Relaxed surfaces of Na6PO5Cl (F-43m)

Miller indices refer to the conventional cell with roughly a = 9.5 Å. A slab's termination, or an adsorbate's site, needn't be the most stable one. Unless it was free, the lattice is the bulk crystal's, which may come from another functional.

A (110) slab (4 Cl, 24 Na, 20 O and 4 P atoms), relaxed in r2SCAN+rVV10:
52
Lattice="6.5745 0 0 0 9.2977 0 0 0 27.7904" pbc="T T F"
Na 1.796 0.112 7.687
Na 4.778 0.112 7.687
O 3.287 7.841 7.656
Na 0 7.059 8.824
O 0 0.082 8.868
P 3.287 6.982 8.944
Cl 3.287 2.06 9.035
O 2.007 6.13 9.016
O 4.567 6.13 9.016
Na 0 2.254 9.141
O 3.287 7.956 10.185
Na 1.47 9.166 10.605
Na 5.104 9.166 10.605
Na 1.722 4.704 10.666
Na 4.853 4.704 10.666
O 0 3.275 11.078
Na 3.287 2.414 12.022
Cl 0 7.174 12.149
O 3.287 4.614 12.223
Na 3.287 6.821 12.164
O 1.261 1.424 12.258
O 5.313 1.424 12.258
P 0 2.324 12.307
O 0 3.174 13.6
Na 1.78 4.56 13.83
Na 4.795 4.56 13.83
Na 1.507 9.209 13.96
Na 5.067 9.209 13.96
O 3.287 7.823 14.191
O 2.026 6.073 15.532
O 4.548 6.073 15.532
P 3.287 6.973 15.483
Na 0 2.172 15.626
Cl 3.287 2.525 15.641
O 0 9.263 15.567
Na 0 7.063 15.768
O 3.287 7.924 16.713
Na 1.565 0.055 17.125
Na 5.009 0.055 17.125
Na 1.817 4.517 17.185
Na 4.757 4.517 17.185
O 0 3.307 17.605
Na 3.287 6.903 18.649
O 1.28 1.481 18.774
O 5.295 1.481 18.774
P 0 2.333 18.846
Cl 0 6.709 18.756
O 3.287 4.731 18.923
Na 3.287 2.41 18.966
O 0 3.192 20.135
Na 1.491 4.76 20.103
Na 5.084 4.76 20.103

A (111) slab (2 Cl, 12 Na, 10 O and 2 P atoms), relaxed in r2SCAN+rVV10 with the first 13 atoms held:
26
Lattice="6.5745 0 0 -3.2872 5.6936 0 0 0 23.3889" pbc="T T F"
Na 0 2.001 10.021
Na -1.554 4.693 10.021
Na 1.554 4.693 10.021
P 3.287 1.898 10.094
O 2.021 1.167 10.611
O 4.553 1.167 10.611
O 3.287 3.36 10.611
Cl 0 3.796 12.778
Na 1.733 1 12.851
Na 4.842 1 12.851
Na 3.287 3.693 12.851
O 0 0 13.911
O 3.287 1.898 14.12
Cl 0 0 7.532
Na -1.606 2.869 7.517
Na 1.606 2.869 7.517
Na 0 5.65 7.517
O 3.287 1.898 8.528
O 0 3.796 8.607
P 0 0 15.482
Na 3.287 0.07 15.544
Na 1.704 2.812 15.544
Na 4.87 2.812 15.544
O 0 1.469 15.935
O -2.015 4.959 15.935
O 2.015 4.959 15.935

A (331) slab (5 Cl, 30 Na, 25 O and 5 P atoms), relaxed in r2SCAN+rVV10 with the first 26 atoms held:
65
Lattice="6.5745 0 0 3.2872 14.3287 0 0 0 26.4253" pbc="T T F"
P 6.574 4.525 11.589
Na 3.287 4.648 11.56
Na 5.02 11.71 11.676
Na 8.129 11.71 11.676
O 1.266 3.653 11.795
O 5.308 3.653 11.795
O 3.287 10.385 12.284
O 6.574 5.687 12.616
Na 1.733 7.144 12.569
Na 4.842 7.144 12.569
Cl 0 0 12.656
Na 6.574 14.206 12.685
O 6.574 12.066 13.189
P 3.287 9.804 13.722
Na 6.574 9.927 13.693
Na 1.554 2.66 13.809
Na 5.02 2.66 13.809
O 4.553 8.932 13.928
O 8.596 8.932 13.928
O 3.287 1.335 14.417
O 3.287 10.966 14.749
Na 5.02 12.423 14.702
Na 8.129 12.423 14.702
Na 6.574 5.156 14.818
Cl 3.287 5.279 14.789
O 6.574 3.017 15.322
Na 1.824 1.263 7.816
Na 4.75 1.263 7.816
O 6.574 14.004 7.966
Cl 3.287 3.675 8.131
Na 6.574 3.58 8.621
O 6.574 1.46 8.951
Na 3.287 13.517 9.331
P 6.574 13.519 9.438
Na 1.595 6.53 9.644
Na 4.979 6.53 9.644
O 5.297 12.719 9.737
O 7.852 12.719 9.737
O 6.574 5.106 10.142
O 3.287 0.48 10.356
Cl 6.574 8.635 10.478
Na 3.287 9.022 10.601
Na 1.411 1.597 10.755
Na 5.163 1.597 10.755
O 3.287 6.842 10.923
P 3.287 0.713 15.867
Na 6.574 0.84 15.923
Na 4.786 7.928 15.969
Na 8.363 7.928 15.969
O 5.297 14.183 15.996
O 7.852 14.183 15.996
O 6.574 6.741 16.408
O 3.287 1.88 16.867
Na 1.626 3.37 16.857
Na 4.949 3.37 16.857
Cl 6.574 10.284 16.887
Na 3.287 10.589 16.909
O 3.287 8.487 17.586
P 6.574 6.088 17.844
O 1.28 5.252 17.979
O 5.294 5.252 17.979
Na 3.287 6.156 18.137
Na 5.065 8.751 18.764
Na 8.084 8.751 18.764
O 6.574 7.231 18.894

A (221) slab (7 Cl, 42 Na, 35 O and 7 P atoms), relaxed in r2SCAN+rVV10 with the first 37 atoms held:
91
Lattice="6.5745 0 0 0 19.7234 0 0 0 27.2533" pbc="T T F"
O 1.266 4.635 11.498
O 5.308 4.635 11.498
Na 1.733 8.188 11.891
Na 4.842 8.188 11.891
O 0 13.149 11.975
O 0 6.745 12.095
Na 1.733 18.11 12.059
Na 4.842 18.11 12.059
Cl 0 1.096 12.749
P 3.287 10.957 12.749
Na 0 11.076 12.707
Na 3.287 0.977 12.792
O 0 16.858 12.807
O 2.021 10.113 13.048
O 4.553 10.113 13.048
Na 1.554 13.667 13.44
Na 5.02 13.667 13.44
O 3.287 18.628 13.524
Na 1.554 3.865 13.608
Na 5.02 3.865 13.608
O 3.287 12.224 13.645
Na 0 6.455 14.341
Cl 3.287 6.574 14.299
P 0 16.436 14.299
Na 3.287 16.555 14.257
O 3.287 2.614 14.357
O 1.266 15.592 14.598
O 5.308 15.592 14.598
Na 1.733 19.146 14.99
Na 4.842 19.146 14.99
O 0 4.383 15.074
Na 1.733 9.344 15.158
Na 4.842 9.344 15.158
O 0 17.702 15.194
P 3.287 2.191 15.849
Na 0 2.31 15.807
Cl 0 12.053 15.849
Na 1.836 1.853 7.831
Na 4.739 1.853 7.831
Cl 3.287 4.368 7.782
O 3.287 0.267 8.106
Na 0 4.223 8.354
O 0 2.161 8.916
Na 1.692 7.049 9.059
Na 4.882 7.049 9.059
Cl 0 9.503 9.496
Na 0 19.665 9.537
P 3.287 19.682 9.626
O 0 5.883 9.72
Na 3.287 9.739 9.777
O 2.011 18.926 10.022
O 4.564 18.926 10.022
O 3.287 1.356 10.373
O 3.287 7.661 10.35
Na 1.409 2.485 10.706
Na 5.166 2.485 10.706
Na 1.696 12.754 10.691
Na 4.879 12.754 10.691
P 0 5.471 11.23
O 3.287 11.355 11.23
Cl 3.287 14.928 11.184
Na 0 15.285 11.34
Na 3.287 5.689 11.587
O 0 8.171 15.623
Na 3.287 11.969 16.002
O 2.01 1.345 16.069
O 4.565 1.345 16.069
Na 1.598 4.902 16.603
Na 4.976 4.902 16.603
O 3.287 9.893 16.632
O 3.287 3.461 16.707
Na 1.486 14.83 16.747
Na 5.089 14.83 16.747
P 0 7.742 17.148
O 3.287 13.753 17.342
O 1.27 6.913 17.393
O 5.304 6.913 17.393
Na 3.287 7.786 17.425
Cl 3.287 17.3 17.359
Na 0 17.596 17.389
O 0 9.025 17.993
Na 1.675 10.429 18.111
Na 4.899 10.429 18.111
O 0 15.583 18.289
P 3.287 13.243 18.836
O 2.008 12.423 19.045
O 4.566 12.423 19.045
Na 0 13.327 19.124
Na 1.782 15.979 19.425
Na 4.792 15.979 19.425
O 3.287 14.485 19.765
